Relaxed crystal structures

CaBi2Ta2O9 (I4/mmm), relaxed in r2SCAN+rVV10:
{"group": "I4/mmm", "cell": {"a": 3.877, "c": 24.403}, "sites": [["Ca", "2a", 0, 0, 0], ["Bi", "4e", 0, 0, 0.1997], ["Ta", "4e", 0, 0, 0.415], ["O", "2b", 0, 0, 0.5], ["O", "4d", 0, 0.5, 0.25], ["O", "4e", 0, 0, 0.3378], ["O", "8g", 0, 0.5, 0.0748]]}

BaBi2Ta2O9 (I4/mmm), relaxed in r2SCAN+rVV10:
{"group": "I4/mmm", "cell": {"a": 3.93, "c": 24.525}, "sites": [["Ba", "2a", 0, 0, 0], ["Bi", "4e", 0, 0, 0.2011], ["Ta", "4e", 0, 0, 0.4105], ["O", "2b", 0, 0, 0.5], ["O", "4d", 0, 0.5, 0.25], ["O", "4e", 0, 0, 0.3346], ["O", "8g", 0, 0.5, 0.082]]}

BaBi2Nb2O9 (I4/mmm), relaxed in r2SCAN+rVV10:
{"group": "I4/mmm", "cell": {"a": 3.937, "c": 24.411}, "sites": [["Ba", "2a", 0, 0, 0], ["Bi", "4e", 0, 0, 0.201], ["Nb", "4e", 0, 0, 0.41], ["O", "2b", 0, 0, 0.5], ["O", "4d", 0, 0.5, 0.25], ["O", "4e", 0, 0, 0.334], ["O", "8g", 0, 0.5, 0.0826]]}

Bi2MgNb2O9 (I4/mmm), relaxed in r2SCAN+rVV10:
{"group": "I4/mmm", "cell": {"a": 3.863, "c": 24.261}, "sites": [["Mg", "2a", 0, 0, 0], ["Bi", "4e", 0, 0, 0.1992], ["Nb", "4e", 0, 0, 0.4164], ["O", "2b", 0, 0, 0.5], ["O", "4d", 0, 0.5, 0.25], ["O", "4e", 0, 0, 0.3385], ["O", "8g", 0, 0.5, 0.0722]]}
